Relaxed surfaces of NaMg6O12Sn2RbK2 (Cmcm)

Miller indices refer to the conventional cell with roughly a = 9.3 Å, b = 5.4 Å, c = 22.3 Å. A slab's termination, or an adsorbate's site, needn't be the most stable one. Unless it was free, the lattice is the bulk crystal's, which may come from another functional.

A (001) slab (8 K, 24 Mg, 4 Na, 48 O, 4 Rb and 8 Sn atoms), relaxed in r2SCAN+rVV10:
96
Lattice="5.4362 0 0 0 9.2572 0 0 0 38.0902" pbc="T T F"
Rb 4.24 4.361 8.109
K 4.611 7.743 8.238
K 1.104 1.46 8.26
O 0.07 3.059 9.937
O 0.016 6.106 9.871
O 2.798 7.747 9.892
O 0.041 -0.001 10.028
O 2.778 1.536 9.959
O 2.753 4.607 10.079
Sn 0.946 4.613 10.938
Mg 1.002 7.677 10.868
Sn 3.658 0.009 10.96
Mg 3.673 3.047 10.982
Mg 3.655 6.18 10.96
Mg 0.949 1.527 11.089
O 1.994 0.009 12.238
O 4.468 1.593 12.244
O 4.729 4.621 12.225
O 1.717 6.241 12.194
O 4.425 7.649 12.217
O 1.732 3.018 12.26
Mg 2.755 1.58 13.512
Mg 0.034 3.064 13.506
Na 2.738 4.636 13.478
Mg 0.022 6.211 13.469
Mg 2.733 7.684 13.481
Na 0.016 9.237 13.494
O 3.753 6.232 14.741
O 1.037 7.65 14.744
O 3.495 0 14.766
O 1.036 1.6 14.758
O 3.757 3.027 14.75
O 0.779 4.633 14.764
Mg 4.513 1.552 16.035
Mg 1.792 3.078 16.036
Sn 4.529 4.633 16
Mg 1.788 6.179 16.026
Mg 4.507 7.705 16.028
Sn 1.811 9.256 16.005
O 2.747 4.631 16.97
O 0.028 9.255 16.973
O 2.688 1.533 17.06
O 5.404 3.099 17.058
O 5.402 6.165 17.056
O 2.685 7.721 17.056
K 0.898 1.56 19.046
K 3.616 3.068 19.044
Rb 0.978 4.632 19.044
K 3.615 6.189 19.045
K 0.897 7.696 19.046
Rb 3.696 9.254 19.046
O 2.686 1.53 21.032
O 5.406 3.096 21.03
O 5.403 6.165 21.034
O 2.684 7.721 21.034
O 2.747 4.631 21.117
O 0.029 9.255 21.12
Mg 4.51 1.55 22.054
Mg 1.795 3.077 22.055
Sn 4.529 4.63 22.086
Mg 1.788 6.181 22.062
Mg 4.506 7.707 22.064
Sn 1.81 9.253 22.09
O 1.039 1.601 23.34
O 3.754 3.029 23.332
O 0.777 4.629 23.324
O 3.755 6.236 23.346
O 1.035 7.654 23.349
O 3.497 9.252 23.327
Mg 2.752 1.565 24.584
Mg 0.036 3.049 24.578
Na 2.734 4.649 24.596
Mg 0.015 6.202 24.609
Mg 2.74 7.675 24.621
Na 0.02 9.25 24.612
O 4.45 1.611 25.83
O 1.75 3.035 25.846
O 2.011 0.008 25.866
O 4.712 4.62 25.852
O 1.706 6.236 25.873
O 4.435 7.644 25.896
Mg 3.667 3.102 27.001
Mg 0.955 1.581 27.108
Sn 0.94 4.619 27.13
Mg 0.937 7.706 27.131
Sn 3.664 0.016 27.152
Mg 3.721 6.209 27.222
O 0.035 0.021 28.012
O 0.06 3.093 28.131
O 2.759 4.629 28.062
O 2.788 1.57 28.154
O 0.08 6.139 28.198
O 2.734 7.78 28.219
K 3.822 3.169 29.83
K 1.893 6.143 29.852
Rb 1.522 0.268 29.981

A (001) slab (16 K, 48 Mg, 8 Na, 96 O, 8 Rb and 16 Sn atoms), relaxed in r2SCAN+rVV10 with the first 102 atoms held:
192
Lattice="5.4362 0 0 0 9.2572 0 0 0 60.2804" pbc="T T F"
Rb 3.671 0 19.045
K 0.871 1.56 19.045
K 3.589 3.068 19.045
Rb 0.953 4.629 19.045
K 3.589 6.189 19.045
K 0.871 7.697 19.045
O 2.661 1.536 21.032
O 5.379 3.092 21.032
O 5.379 6.165 21.032
O 2.661 7.721 21.032
O 0 0 21.121
O 2.718 4.629 21.121
Sn 1.786 0 22.086
Mg 4.482 1.552 22.057
Mg 1.764 3.077 22.057
Sn 4.505 4.629 22.086
Mg 1.764 6.181 22.057
Mg 4.482 7.705 22.057
O 3.47 0 23.327
O 1.012 1.607 23.339
O 3.73 3.022 23.339
O 0.752 4.629 23.327
O 3.73 6.235 23.339
O 1.012 7.651 23.339
Na 0 0 24.593
Mg 2.718 1.583 24.593
Mg 0 3.046 24.593
Na 2.718 4.629 24.593
Mg 0 6.211 24.593
Mg 2.718 7.674 24.593
O 4.424 1.607 25.846
O 1.706 3.022 25.846
O 1.706 6.235 25.846
O 4.424 7.651 25.846
O 1.966 0 25.859
O 4.684 4.629 25.859
Sn 3.65 0 27.099
Mg 0.954 1.552 27.128
Mg 3.672 3.077 27.128
Sn 0.932 4.629 27.099
Mg 3.672 6.181 27.128
Mg 0.954 7.705 27.128
O 0 0 28.064
O 2.718 4.629 28.064
O 2.775 1.536 28.153
O 0.057 3.092 28.153
O 0.057 6.165 28.153
O 2.775 7.721 28.153
Rb 1.765 0 30.14
K 4.565 1.56 30.14
K 1.847 3.068 30.14
Rb 4.483 4.629 30.14
K 1.847 6.189 30.14
K 4.565 7.697 30.14
O 2.775 1.536 32.127
O 0.057 3.092 32.127
O 0.057 6.165 32.127
O 2.775 7.721 32.127
O 0 0 32.216
O 2.718 4.629 32.216
Sn 3.65 0 33.181
Mg 0.954 1.552 33.152
Mg 3.672 3.077 33.152
Sn 0.932 4.629 33.181
Mg 3.672 6.181 33.152
Mg 0.954 7.705 33.152
O 1.966 0 34.422
O 4.424 1.607 34.434
O 1.706 3.022 34.434
O 4.684 4.629 34.422
O 1.706 6.235 34.434
O 4.424 7.651 34.434
Na 0 0 35.688
Mg 2.718 1.583 35.688
Mg 0 3.046 35.688
Na 2.718 4.629 35.688
Mg 0 6.211 35.688
Mg 2.718 7.674 35.688
O 1.012 1.607 36.941
O 3.73 3.022 36.941
O 3.73 6.235 36.941
O 1.012 7.651 36.941
O 3.47 0 36.954
O 0.752 4.629 36.954
Sn 1.786 0 38.194
Mg 4.482 1.552 38.223
Mg 1.764 3.077 38.223
Sn 4.505 4.629 38.194
Mg 1.764 6.181 38.223
Mg 4.482 7.705 38.223
O 0 0 39.159
O 2.661 1.536 39.249
O 5.379 3.092 39.249
O 2.718 4.629 39.159
O 5.379 6.165 39.249
O 2.661 7.721 39.249
Rb 3.671 0 41.235
K 0.871 1.56 41.235
K 3.589 3.068 41.235
Rb 0.953 4.629 41.235
K 3.589 6.189 41.235
K 0.871 7.697 41.235
Rb 4.211 4.358 8.108
K 4.584 7.742 8.236
K 1.08 1.456 8.259
O 0.043 3.058 9.935
O 5.424 6.105 9.87
O 2.77 7.747 9.89
O 2.751 1.536 9.959
O 0.013 9.256 10.027
O 2.726 4.607 10.078
Sn 0.919 4.612 10.936
Mg 0.975 7.676 10.867
Sn 3.631 0.009 10.958
Mg 3.647 3.047 10.981
Mg 3.627 6.18 10.957
Mg 0.922 1.526 11.088
O 1.967 0.008 12.237
O 4.442 1.593 12.243
O 4.702 4.62 12.223
O 1.69 6.241 12.193
O 4.398 7.649 12.215
O 1.705 3.017 12.258
Mg 2.728 1.579 13.511
Mg 0.007 3.063 13.505
Na 2.712 4.635 13.477
Mg 5.432 6.21 13.467
Mg 2.706 7.683 13.479
Na 5.426 9.236 13.494
O 3.73 3.027 14.749
O 3.727 6.232 14.74
O 1.01 7.65 14.743
O 3.469 -0.001 14.765
O 1.009 1.599 14.756
O 0.753 4.633 14.763
Mg 4.486 1.552 16.034
Mg 1.765 3.078 16.035
Sn 4.502 4.633 16
Mg 1.761 6.179 16.026
Mg 4.48 7.704 16.027
Sn 1.784 9.255 16.003
O 2.72 4.63 16.97
O 0.002 9.254 16.972
O 2.661 1.533 17.059
O 5.377 3.098 17.057
O 5.376 6.164 17.056
O 2.658 7.721 17.056
O 2.659 1.531 43.223
O 5.379 3.096 43.221
O 5.376 6.165 43.224
O 2.657 7.721 43.224
O 2.72 4.632 43.309
O 0.002 9.256 43.31
Mg 4.483 1.551 44.245
Mg 1.768 3.077 44.246
Sn 4.502 4.631 44.277
Mg 1.762 6.182 44.253
Mg 4.479 7.707 44.255
Sn 1.784 9.253 44.281
O 1.012 1.602 45.531
O 3.727 3.029 45.524
O 0.751 4.629 45.515
O 3.728 6.236 45.537
O 1.009 7.654 45.541
O 3.471 9.253 45.518
Mg 2.725 1.566 46.775
Mg 0.01 3.049 46.77
Na 2.708 4.65 46.786
Mg 5.424 6.202 46.801
Mg 2.713 7.676 46.813
Na 5.43 9.25 46.803
O 4.423 1.612 48.022
O 1.724 3.036 48.038
O 4.685 4.62 48.044
O 1.984 0.008 48.057
O 1.68 6.237 48.065
O 4.408 7.645 48.088
Mg 3.64 3.102 49.193
Sn 3.637 0.017 49.344
Mg 0.929 1.582 49.3
Sn 0.913 4.62 49.322
Mg 0.909 7.706 49.323
Mg 3.693 6.21 49.413
O 0.008 0.022 50.203
O 2.761 1.57 50.346
O 0.033 3.092 50.322
O 2.731 4.63 50.254
O 0.052 6.139 50.39
O 2.706 7.781 50.41
K 3.798 3.173 52.022
K 1.866 6.144 52.044
Rb 1.493 0.271 52.172
